Relaxed surfaces of Pt5Zn2Ge (Pbam)

Miller indices refer to the conventional cell with roughly a = 5.6 Å, b = 10.7 Å, c = 4.1 Å. A slab's termination, or an adsorbate's site, needn't be the most stable one. Unless it was free, the lattice is the bulk crystal's, which may come from another functional.

A (201) slab (8 Ge, 40 Pt and 16 Zn atoms), relaxed in RPBE:
64
Lattice="9.8862 0 0 0 10.7901 0 0 0 21.9094" pbc="T T F"
Zn 3.789 7.013 7.028
Zn 8.732 9.172 7.028
Pt 6.291 7.925 7.239
Pt 1.348 8.26 7.239
Ge 1.74 0.025 7.447
Ge 6.683 5.37 7.447
Pt 8.984 6.508 7.398
Pt 4.04 9.677 7.398
Zn 4.466 1.604 7.675
Zn 9.409 3.791 7.675
Pt 1.715 5.453 7.671
Pt 6.658 10.732 7.671
Pt 9.304 1.087 7.752
Pt 1.902 2.544 7.796
Pt 6.845 2.851 7.796
Pt 4.361 4.308 7.752
Pt 5.505 6.506 9.548
Zn 0.508 6.963 9.54
Pt 2.998 8.001 9.487
Pt 7.941 8.184 9.487
Zn 5.451 9.222 9.54
Pt 0.562 9.68 9.548
Pt 3.17 0.061 9.819
Pt 8.113 5.334 9.819
Ge 3.21 5.406 9.755
Ge 8.153 10.779 9.755
Pt 5.78 1.157 10.125
Zn 0.97 1.549 10.135
Pt 8.364 2.527 10.096
Pt 3.421 2.868 10.096
Zn 5.913 3.846 10.135
Pt 0.837 4.238 10.125
Pt 2.152 6.552 11.785
Zn 6.962 6.944 11.774
Pt 9.454 7.922 11.813
Pt 4.511 8.263 11.813
Zn 2.019 9.241 11.774
Pt 7.095 9.633 11.785
Pt 4.762 5.456 12.09
Pt 9.705 10.729 12.09
Ge 4.723 0.011 12.155
Ge 9.666 5.384 12.155
Pt 2.427 1.111 12.361
Zn 7.424 1.568 12.37
Pt 4.934 2.606 12.422
Pt 9.877 2.789 12.422
Zn 2.481 3.827 12.37
Pt 7.371 4.285 12.361
Pt 6.03 7.939 14.114
Pt 1.087 8.246 14.114
Pt 6.217 0.058 14.239
Pt 1.274 5.337 14.239
Pt 8.515 6.482 14.158
Zn 3.466 6.999 14.234
Zn 8.409 9.186 14.234
Pt 3.571 9.703 14.158
Pt 8.835 1.113 14.511
Pt 3.892 4.282 14.511
Ge 6.192 5.42 14.463
Ge 1.249 10.765 14.463
Pt 1.641 2.53 14.671
Pt 6.584 2.865 14.671
Zn 4.143 1.618 14.881
Zn 9.086 3.777 14.881

A (201) slab with H added as an adsorbate (8 Ge, 1 H, 40 Pt and 16 Zn atoms), relaxed in RPBE with the first 32 atoms held:
65
Lattice="9.8862 0 0 0 10.7901 0 0 0 21.9094" pbc="T T F"
Zn 3.789 7.013 5.778
Zn 8.732 9.172 5.778
Pt 6.291 7.925 5.989
Pt 1.348 8.26 5.989
Pt 8.984 6.508 6.148
Pt 4.04 9.677 6.148
Ge 1.74 0.025 6.197
Ge 6.683 5.37 6.197
Zn 4.466 1.604 6.425
Zn 9.409 3.791 6.425
Pt 1.715 5.453 6.421
Pt 6.658 10.732 6.421
Pt 9.304 1.087 6.502
Pt 1.902 2.544 6.546
Pt 6.845 2.851 6.546
Pt 4.361 4.308 6.502
Pt 2.998 8.001 8.237
Pt 7.941 8.184 8.237
Pt 5.505 6.506 8.298
Zn 0.508 6.963 8.29
Zn 5.451 9.222 8.29
Pt 0.562 9.68 8.298
Ge 3.21 5.406 8.505
Ge 8.153 10.779 8.505
Pt 3.17 0.061 8.569
Pt 8.113 5.334 8.569
Pt 8.364 2.527 8.846
Pt 3.421 2.868 8.846
Pt 5.78 1.157 8.875
Zn 0.97 1.549 8.885
Zn 5.913 3.846 8.885
Pt 0.837 4.238 8.875
Pt 2.153 6.556 10.533
Zn 6.964 6.945 10.518
Zn 2.008 9.248 10.522
Pt 7.093 9.639 10.542
Pt 9.453 7.932 10.56
Pt 4.507 8.269 10.559
Pt 4.763 5.464 10.842
Ge 4.715 0.018 10.9
Ge 9.673 5.376 10.909
Pt 9.691 10.744 10.871
Pt 2.419 1.119 11.117
Zn 7.432 1.561 11.135
Zn 2.462 3.827 11.121
Pt 7.367 4.283 11.119
Pt 4.933 2.614 11.171
Pt 9.847 2.762 11.166
Pt 8.512 6.487 12.896
Pt 6.019 7.934 12.855
Pt 1.071 8.247 12.863
Pt 3.549 9.7 12.896
Pt 6.188 0.066 12.979
Pt 1.274 5.352 12.995
Zn 3.459 7.001 12.987
Zn 8.396 9.195 12.986
Ge 6.183 5.425 13.213
Ge 1.232 10.766 13.223
Pt 3.879 4.288 13.256
Pt 8.819 1.123 13.365
Pt 1.624 2.538 13.422
Pt 6.547 2.878 13.428
Zn 4.113 1.622 13.619
Zn 9.08 3.798 13.602
H 8.333 1.006 14.876

A (201) slab with H added as an adsorbate (8 Ge, 1 H, 40 Pt and 16 Zn atoms), relaxed in RPBE with the first 32 atoms held:
65
Lattice="9.8862 0 0 0 10.7901 0 0 0 21.9094" pbc="T T F"
Zn 3.789 7.013 5.778
Zn 8.732 9.172 5.778
Pt 6.291 7.925 5.989
Pt 1.348 8.26 5.989
Pt 8.984 6.508 6.148
Pt 4.04 9.677 6.148
Ge 1.74 0.025 6.197
Ge 6.683 5.37 6.197
Zn 4.466 1.604 6.425
Zn 9.409 3.791 6.425
Pt 1.715 5.453 6.421
Pt 6.658 10.732 6.421
Pt 9.304 1.087 6.502
Pt 1.902 2.544 6.546
Pt 6.845 2.851 6.546
Pt 4.361 4.308 6.502
Pt 2.998 8.001 8.237
Pt 7.941 8.184 8.237
Pt 5.505 6.506 8.298
Zn 0.508 6.963 8.29
Zn 5.451 9.222 8.29
Pt 0.562 9.68 8.298
Ge 3.21 5.406 8.505
Ge 8.153 10.779 8.505
Pt 3.17 0.061 8.569
Pt 8.113 5.334 8.569
Pt 8.364 2.527 8.846
Pt 3.421 2.868 8.846
Pt 5.78 1.157 8.875
Zn 0.97 1.549 8.885
Zn 5.913 3.846 8.885
Pt 0.837 4.238 8.875
Pt 2.156 6.557 10.536
Zn 6.958 6.945 10.522
Zn 2.019 9.252 10.522
Pt 7.093 9.631 10.535
Pt 9.456 7.934 10.56
Pt 4.511 8.261 10.558
Pt 9.699 10.742 10.833
Ge 4.726 0.019 10.903
Ge 9.654 5.39 10.887
Pt 4.761 5.46 10.889
Pt 2.421 1.118 11.137
Zn 7.423 1.572 11.123
Zn 2.485 3.83 11.129
Pt 7.371 4.28 11.116
Pt 4.926 2.625 11.157
Pt 0.001 2.794 11.18
Pt 8.483 6.502 12.884
Pt 6.011 7.951 12.867
Pt 1.072 8.28 12.858
Pt 3.572 9.713 12.894
Pt 6.23 0.059 12.992
Pt 1.237 5.371 12.957
Zn 3.446 7.013 12.996
Zn 8.404 9.203 12.988
Ge 6.174 5.424 13.22
Ge 1.248 10.786 13.236
Pt 8.845 1.134 13.266
Pt 3.864 4.291 13.309
Pt 6.569 2.867 13.422
Pt 1.614 2.574 13.491
Zn 4.141 1.584 13.575
Zn 9.055 3.797 13.62
H 2.712 3.605 14.493

A (201) slab with H added as an adsorbate (8 Ge, 1 H, 40 Pt and 16 Zn atoms), relaxed in RPBE with the first 32 atoms held:
65
Lattice="9.8862 0 0 0 10.7901 0 0 0 21.9094" pbc="T T F"
Zn 3.789 7.013 5.778
Zn 8.732 9.172 5.778
Pt 6.291 7.925 5.989
Pt 1.348 8.26 5.989
Pt 8.984 6.508 6.148
Pt 4.04 9.677 6.148
Ge 1.74 0.025 6.197
Ge 6.683 5.37 6.197
Zn 4.466 1.604 6.425
Zn 9.409 3.791 6.425
Pt 1.715 5.453 6.421
Pt 6.658 10.732 6.421
Pt 9.304 1.087 6.502
Pt 1.902 2.544 6.546
Pt 6.845 2.851 6.546
Pt 4.361 4.308 6.502
Pt 2.998 8.001 8.237
Pt 7.941 8.184 8.237
Pt 5.505 6.506 8.298
Zn 0.508 6.963 8.29
Zn 5.451 9.222 8.29
Pt 0.562 9.68 8.298
Ge 3.21 5.406 8.505
Ge 8.153 10.779 8.505
Pt 3.17 0.061 8.569
Pt 8.113 5.334 8.569
Pt 8.364 2.527 8.846
Pt 3.421 2.868 8.846
Pt 5.78 1.157 8.875
Zn 0.97 1.549 8.885
Zn 5.913 3.846 8.885
Pt 0.837 4.238 8.875
Pt 2.142 6.539 10.546
Zn 6.962 6.944 10.517
Zn 2.015 9.242 10.522
Pt 7.092 9.632 10.535
Pt 9.456 7.934 10.559
Pt 4.506 8.263 10.562
Pt 9.7 10.737 10.837
Ge 4.72 0.02 10.901
Ge 9.674 5.384 10.909
Pt 4.765 5.46 10.868
Pt 2.421 1.119 11.13
Zn 7.418 1.573 11.119
Zn 2.483 3.836 11.132
Pt 7.377 4.285 11.113
Pt 4.926 2.623 11.166
Pt 9.88 2.79 11.171
Pt 8.515 6.495 12.89
Pt 6.029 7.945 12.86
Pt 1.07 8.266 12.865
Pt 3.563 9.713 12.895
Pt 6.216 0.062 12.986
Pt 1.267 5.36 13.04
Zn 3.462 7.015 12.967
Zn 8.403 9.203 12.989
Ge 6.191 5.426 13.213
Ge 1.239 10.778 13.223
Pt 8.828 1.128 13.263
Pt 3.889 4.274 13.301
Pt 6.569 2.871 13.42
Pt 1.612 2.534 13.471
Zn 4.136 1.603 13.615
Zn 9.052 3.79 13.619
H 2.317 4.174 14.23

A (201) slab with S added as an adsorbate (8 Ge, 40 Pt, 1 S and 16 Zn atoms), relaxed in RPBE with the first 32 atoms held:
65
Lattice="9.8862 0 0 0 10.7901 0 0 0 21.9094" pbc="T T F"
Zn 3.789 7.013 5.778
Zn 8.732 9.172 5.778
Pt 6.291 7.925 5.989
Pt 1.348 8.26 5.989
Pt 8.984 6.508 6.148
Pt 4.04 9.677 6.148
Ge 1.74 0.025 6.197
Ge 6.683 5.37 6.197
Zn 4.466 1.604 6.425
Zn 9.409 3.791 6.425
Pt 1.715 5.453 6.421
Pt 6.658 10.732 6.421
Pt 9.304 1.087 6.502
Pt 1.902 2.544 6.546
Pt 6.845 2.851 6.546
Pt 4.361 4.308 6.502
Pt 2.998 8.001 8.237
Pt 7.941 8.184 8.237
Pt 5.505 6.506 8.298
Zn 0.508 6.963 8.29
Zn 5.451 9.222 8.29
Pt 0.562 9.68 8.298
Ge 3.21 5.406 8.505
Ge 8.153 10.779 8.505
Pt 3.17 0.061 8.569
Pt 8.113 5.334 8.569
Pt 8.364 2.527 8.846
Pt 3.421 2.868 8.846
Pt 5.78 1.157 8.875
Zn 0.97 1.549 8.885
Zn 5.913 3.846 8.885
Pt 0.837 4.238 8.875
Pt 2.157 6.563 10.528
Zn 6.955 6.948 10.512
Zn 2.023 9.261 10.518
Pt 7.089 9.638 10.522
Pt 9.455 7.937 10.562
Pt 4.516 8.273 10.552
Pt 9.689 10.756 10.808
Ge 4.728 0.05 10.939
Ge 9.663 5.393 10.883
Pt 4.744 5.457 10.892
Pt 2.401 1.13 11.124
Zn 7.412 1.583 11.118
Pt 7.362 4.287 11.099
Pt 4.903 2.615 11.203
Pt 0.003 2.811 11.183
Zn 2.509 3.822 11.187
Pt 1.113 8.272 12.847
Pt 8.53 6.501 12.905
Pt 6.053 7.959 12.852
Pt 3.602 9.719 12.909
Pt 6.289 0.028 13
Pt 1.27 5.383 12.953
Zn 3.491 7.017 12.966
Zn 8.454 9.197 12.974
Pt 8.851 1.114 13.244
Ge 6.226 5.439 13.197
Ge 1.277 10.782 13.201
Pt 6.607 2.872 13.413
Pt 3.972 4.336 13.359
Pt 1.501 2.559 13.503
Zn 9.06 3.829 13.618
Zn 4.401 1.337 14.059
S 3.154 2.981 15.116

A (201) slab with S added as an adsorbate (8 Ge, 40 Pt, 1 S and 16 Zn atoms), relaxed in RPBE with the first 32 atoms held:
65
Lattice="9.8862 0 0 0 10.7901 0 0 0 21.9094" pbc="T T F"
Zn 3.789 7.013 5.778
Zn 8.732 9.172 5.778
Pt 6.291 7.925 5.989
Pt 1.348 8.26 5.989
Pt 8.984 6.508 6.148
Pt 4.04 9.677 6.148
Ge 1.74 0.025 6.197
Ge 6.683 5.37 6.197
Zn 4.466 1.604 6.425
Zn 9.409 3.791 6.425
Pt 1.715 5.453 6.421
Pt 6.658 10.732 6.421
Pt 9.304 1.087 6.502
Pt 1.902 2.544 6.546
Pt 6.845 2.851 6.546
Pt 4.361 4.308 6.502
Pt 2.998 8.001 8.237
Pt 7.941 8.184 8.237
Pt 5.505 6.506 8.298
Zn 0.508 6.963 8.29
Zn 5.451 9.222 8.29
Pt 0.562 9.68 8.298
Ge 3.21 5.406 8.505
Ge 8.153 10.779 8.505
Pt 3.17 0.061 8.569
Pt 8.113 5.334 8.569
Pt 8.364 2.527 8.846
Pt 3.421 2.868 8.846
Pt 5.78 1.157 8.875
Zn 0.97 1.549 8.885
Zn 5.913 3.846 8.885
Pt 0.837 4.238 8.875
Pt 2.141 6.552 10.528
Zn 6.958 6.938 10.522
Zn 2.015 9.247 10.513
Pt 9.448 7.927 10.554
Pt 4.506 8.237 10.557
Pt 7.062 9.651 10.551
Pt 4.74 5.431 10.818
Ge 9.649 5.368 10.894
Pt 9.702 10.745 10.878
Ge 4.733 10.789 10.899
Pt 2.439 1.108 11.117
Zn 2.471 3.814 11.123
Pt 7.326 4.268 11.121
Zn 7.444 1.552 11.187
Pt 4.962 2.585 11.176
Pt 9.853 2.765 11.174
Pt 1.118 8.24 12.842
Pt 8.531 6.457 12.904
Pt 6.03 7.918 12.865
Zn 8.456 9.133 12.901
Pt 3.598 9.693 12.901
Pt 1.293 5.348 12.98
Zn 3.481 6.979 12.98
Pt 6.26 10.758 13.102
Ge 6.19 5.438 13.226
Ge 1.267 10.753 13.241
Pt 3.895 4.276 13.256
Pt 8.882 1.114 13.38
Pt 1.629 2.526 13.43
Pt 6.561 2.944 13.519
Zn 4.093 1.598 13.563
Zn 9.116 3.833 13.602
S 7.119 1.176 14.966
